Relaxed point defects in W3TeS5 (Cmc21)

Each is one defect in a periodic cell, named by the atoms that it adds and removes. Nearby atoms may have rearranged, and its site needn't be the most stable one. Unless it was free, the lattice is the bulk crystal's, which may come from another functional.

One interstitial H atom (HS30Te6W18, charge -1), loosely relaxed in r2SCAN+rVV10:
55
Lattice="-9.6593 0 0 -4.8297 8.3677 0 0 0 -13.0696" pbc="T T T"
S -8.069 0.868 -11.323
S -4.848 0.879 -11.25
S -1.645 0.865 -11.318
S -9.691 3.67 -11.25
S -6.477 3.652 -11.333
S -3.239 3.661 -11.326
S -11.301 6.449 -11.325
S -8.066 6.449 -11.327
S -4.848 6.457 -11.248
W -9.682 1.763 -9.771
W -6.489 1.82 -9.768
W -3.203 1.826 -9.758
W -4.854 4.549 -9.767
W -11.321 4.61 -9.76
W -8.035 4.609 -9.767
W -9.679 7.339 -9.771
W -12.862 7.402 -9.756
W -6.486 7.394 -9.762
S -8.075 0.883 -8.223
S -1.635 0.87 -8.22
S -6.469 3.658 -8.223
S -3.249 3.671 -8.219
S -11.29 6.451 -8.219
S -8.075 6.455 -8.225
Te -4.851 0.869 -7.828
Te -9.683 3.66 -7.828
Te -4.848 6.446 -7.826
S -6.484 1.885 -4.813
S -3.26 1.91 -4.849
S -11.304 4.675 -4.801
S -8.077 4.659 -4.808
S -6.481 7.438 -4.847
S -12.906 7.477 -4.801
S -9.671 1.886 -4.737
S -4.866 4.667 -4.736
S -9.701 7.445 -4.745
W -1.689 0.927 -3.338
W -4.854 0.995 -3.277
W -3.233 3.723 -3.255
W -8.049 6.512 -3.274
W -4.873 6.577 -3.261
W -8.053 0.964 -3.219
W -6.508 3.717 -3.242
W -9.682 3.772 -3.224
W -11.346 6.515 -3.246
S -6.441 1.877 -1.709
S -3.208 1.872 -1.736
S -11.307 4.671 -1.707
S -8.069 4.688 -1.703
S -12.912 7.464 -1.704
S -6.468 7.499 -1.743
Te -4.861 4.681 -1.32
Te -9.678 7.468 -1.335
Te -9.634 1.93 -1.208
H -8.256 2.691 -0.287

One interstitial H atom (HS80Te16W48, charge +1), relaxed in r2SCAN+rVV10:
145
Lattice="-9.6593 -11.1569 0 9.6593 -11.1569 0 -9.6593 0 13.0696" pbc="T T T"
S -1.612 -15.835 1.748
S 1.603 -15.82 1.738
S -6.435 -13.049 1.748
S -3.202 -13.047 1.748
S 3.226 -13.037 1.744
S -8.032 -10.264 1.748
S -1.609 -10.256 1.75
S -6.437 -7.497 1.738
S -3.195 -7.47 1.744
S 3.225 -7.47 1.749
S 1.63 -4.68 1.748
S -1.6 -21.412 1.751
S -3.199 -18.624 1.75
S 0.008 -18.615 1.815
S -4.82 -15.825 1.819
S 0.006 -13.028 1.819
S 6.464 -13.04 1.751
S -4.817 -10.253 1.819
S 1.627 -10.257 1.75
S 4.844 -10.245 1.824
S 0.011 -7.456 1.822
S -1.599 -4.678 1.75
S -4.786 -4.646 1.797
S 0.013 -1.88 1.821
W -3.173 -20.461 3.314
W -4.818 -17.726 3.304
W -1.626 -17.671 3.315
W -6.459 -14.886 3.313
W -3.182 -14.885 3.313
W -0.006 -14.926 3.304
W 3.2 -14.859 3.31
W -4.818 -12.152 3.303
W -11.283 -12.092 3.316
W -8.008 -12.099 3.314
W -1.634 -12.093 3.314
W 1.65 -12.096 3.314
W 4.843 -12.148 3.306
W -9.644 -9.356 3.306
W 0.009 -9.359 3.304
W -6.458 -9.326 3.315
W -3.182 -9.305 3.314
W 3.201 -9.306 3.314
W -4.798 -6.581 3.299
W -8.027 -6.527 3.314
W -1.63 -6.516 3.316
W 1.653 -6.516 3.313
W 0.015 -3.781 3.305
W -3.164 -3.719 3.314
H -6.392 -5.584 3.373
S -6.425 -18.62 4.855
S -3.21 -18.618 4.855
S -8.038 -15.832 4.856
S -1.604 -15.828 4.857
S 1.587 -15.812 4.871
S -6.425 -13.044 4.855
S -3.213 -13.043 4.856
S 3.235 -13.034 4.861
S -8.042 -10.259 4.858
S 1.618 -10.251 4.855
S -11.252 -10.249 4.857
S -1.599 -10.249 4.855
S -6.427 -7.497 4.871
S -3.207 -7.464 4.861
S -1.588 -4.673 4.858
S -3.205 -1.877 4.858
Te -4.821 -15.837 5.25
Te -9.645 -13.048 5.252
Te 0.004 -13.036 5.253
Te -4.816 -10.267 5.253
Te 4.843 -10.253 5.251
Te -9.652 -7.468 5.26
Te 0.013 -7.468 5.251
Te -4.795 -4.665 5.264
S -6.442 -20.423 8.273
S -8.037 -17.633 8.273
S -4.824 -17.645 8.347
S -9.654 -14.856 8.347
S 0.005 -14.856 8.346
S -6.442 -14.844 8.273
S -3.207 -14.844 8.273
S -14.484 -12.067 8.347
S -11.272 -12.055 8.273
S -8.037 -12.055 8.273
S -4.825 -12.067 8.347
S -1.612 -12.055 8.274
S 1.622 -12.055 8.274
S -12.867 -9.266 8.274
S -9.654 -9.278 8.347
S -6.442 -9.266 8.273
S -3.207 -9.266 8.274
S 0.005 -9.278 8.347
S -11.271 -6.477 8.273
S -8.037 -6.477 8.273
S -4.824 -6.488 8.346
S -1.612 -6.477 8.273
S -6.442 -3.687 8.273
S -3.207 -3.686 8.273
W -8.013 -21.375 9.838
W -6.466 -18.586 9.836
W -9.654 -18.531 9.827
W -11.295 -15.797 9.837
W -8.012 -15.797 9.837
W -1.636 -15.797 9.837
W -4.824 -15.741 9.827
W -12.842 -13.007 9.838
W -9.654 -12.952 9.827
W -6.466 -13.008 9.837
W -3.183 -13.008 9.838
W 0.005 -12.953 9.828
W -14.484 -10.163 9.828
W -11.295 -10.219 9.837
W -8.013 -10.218 9.838
W -4.824 -10.163 9.828
W -1.636 -10.219 9.837
W -12.842 -7.429 9.837
W -9.654 -7.374 9.828
W -6.465 -7.429 9.837
W -3.183 -7.429 9.838
W -8.012 -4.64 9.837
W -4.824 -4.585 9.828
W -6.466 -1.851 9.837
S -11.261 -17.64 11.378
S -8.047 -17.64 11.378
S -12.876 -14.851 11.378
S -6.431 -14.85 11.378
S -3.217 -14.851 11.379
S -11.261 -12.061 11.379
S -8.047 -12.061 11.378
S -1.602 -12.062 11.379
S -16.091 -9.272 11.378
S -12.876 -9.272 11.379
S -6.431 -9.271 11.378
S -3.217 -9.272 11.379
S -11.26 -6.483 11.378
S -8.046 -6.483 11.378
S -6.431 -3.694 11.378
S -8.047 -0.905 11.379
Te -9.654 -20.424 11.77
Te -4.824 -17.634 11.768
Te -9.653 -14.845 11.769
Te -14.483 -12.056 11.771
Te -4.823 -12.055 11.77
Te -9.653 -9.267 11.77
Te -4.823 -6.477 11.77
Te -9.652 -3.69 11.77

One interstitial H atom (HS80Te16W48, atomic moments summing to 0.8 μB), relaxed in r2SCAN+rVV10:
145
Lattice="-9.6593 -11.1569 0 9.6593 -11.1569 0 -9.6593 0 13.0696" pbc="T T T"
S -1.599 -21.415 1.736
S -3.193 -18.625 1.737
S -1.608 -15.838 1.732
S 1.604 -15.827 1.718
S -6.435 -13.057 1.735
S -3.198 -13.054 1.734
S 3.225 -13.012 1.702
S 6.461 -13.045 1.737
S -8.032 -10.274 1.734
S -1.606 -10.261 1.736
S 1.629 -10.255 1.738
S -6.438 -7.522 1.715
S -3.178 -7.486 1.709
S 3.228 -7.471 1.736
S -1.607 -4.686 1.737
S 1.629 -4.685 1.735
S 0.02 -18.615 1.807
S -4.819 -15.831 1.807
S 0.009 -13.028 1.803
S -4.81 -10.266 1.805
S 4.848 -10.243 1.812
S 0.014 -7.459 1.81
S -4.803 -4.661 1.799
S 0.009 -1.888 1.811
W -3.167 -20.461 3.3
W -4.814 -17.731 3.292
W -1.62 -17.671 3.301
W -6.46 -14.891 3.301
W -3.178 -14.89 3.298
W -0.002 -14.927 3.287
W 3.17 -14.795 3.288
W -4.815 -12.163 3.29
W 4.835 -12.151 3.29
W -8.007 -12.106 3.301
W -1.629 -12.097 3.299
W 1.661 -12.097 3.298
W -9.64 -9.363 3.292
W 0.01 -9.361 3.291
W -6.455 -9.34 3.3
W -3.178 -9.306 3.298
W 3.202 -9.305 3.302
W -4.783 -6.643 3.283
W -8 -6.527 3.296
W -1.635 -6.526 3.302
W 1.657 -6.519 3.3
H -6.344 -5.583 3.341
W 0.012 -3.793 3.292
W -3.169 -3.722 3.298
W -1.629 -0.937 3.303
S -6.422 -18.621 4.843
S -3.202 -18.619 4.842
S -8.039 -15.837 4.845
S -1.596 -15.828 4.844
S -6.425 -13.051 4.843
S -3.207 -13.051 4.841
S -11.248 -10.252 4.845
S -8.038 -10.269 4.846
S -1.598 -10.255 4.841
S 1.619 -10.254 4.841
S -1.6 -4.68 4.842
S -3.211 -1.885 4.842
S 1.593 -15.816 4.854
S 3.234 -13.015 4.871
S -6.426 -7.518 4.861
S -3.196 -7.479 4.865
Te -4.819 -15.841 5.236
Te -9.649 -13.055 5.236
Te 0.006 -13.041 5.24
Te -4.814 -10.281 5.241
Te 4.847 -10.253 5.234
Te -9.637 -7.467 5.238
Te 0.012 -7.471 5.236
Te -4.816 -4.678 5.229
S -6.442 -20.425 8.265
S -8.036 -17.634 8.265
S -4.823 -17.646 8.338
S -9.654 -14.857 8.339
S 0.007 -14.857 8.338
S -6.441 -14.845 8.265
S -3.205 -14.846 8.265
S -14.483 -12.068 8.339
S -11.271 -12.057 8.265
S -8.036 -12.057 8.264
S -4.824 -12.069 8.338
S -1.611 -12.057 8.265
S 1.623 -12.057 8.267
S -12.866 -9.267 8.266
S -9.653 -9.279 8.339
S -6.441 -9.268 8.264
S -3.207 -9.267 8.264
S 0.006 -9.279 8.338
S -11.271 -6.479 8.265
S -8.035 -6.477 8.266
S -4.824 -6.489 8.339
S -1.611 -6.478 8.264
S -6.441 -3.689 8.266
S -3.207 -3.689 8.264
W -8.012 -21.377 9.831
W -6.465 -18.588 9.828
W -9.653 -18.532 9.82
W -11.295 -15.799 9.829
W -8.011 -15.798 9.83
W -1.634 -15.799 9.828
W -4.823 -15.742 9.819
W -12.841 -13.01 9.83
W -9.652 -12.954 9.82
W -6.465 -13.009 9.83
W -3.182 -13.009 9.829
W 0.007 -12.955 9.821
W -14.483 -10.165 9.82
W -11.294 -10.221 9.829
W -8.011 -10.222 9.829
W -4.822 -10.165 9.82
W -1.636 -10.219 9.829
W -12.842 -7.43 9.831
W -9.653 -7.375 9.82
W -6.464 -7.432 9.83
W -3.182 -7.432 9.829
W -8.011 -4.641 9.831
W -4.823 -4.586 9.821
W -6.464 -1.853 9.83
S -11.26 -17.641 11.37
S -8.046 -17.641 11.371
S -12.875 -14.852 11.372
S -6.431 -14.851 11.371
S -3.216 -14.852 11.371
S -11.26 -12.063 11.372
S -8.046 -12.063 11.372
S -1.602 -12.063 11.37
S -16.09 -9.273 11.371
S -12.876 -9.274 11.371
S -6.43 -9.274 11.371
S -3.216 -9.274 11.372
S -11.26 -6.484 11.372
S -8.045 -6.485 11.371
S -6.431 -3.695 11.373
S -8.046 -0.907 11.372
Te -9.653 -20.425 11.764
Te -4.823 -17.634 11.763
Te -9.653 -14.847 11.763
Te -14.481 -12.058 11.764
Te -4.821 -12.056 11.764
Te -9.652 -9.269 11.762
Te -4.821 -6.479 11.764
Te -9.652 -3.691 11.764
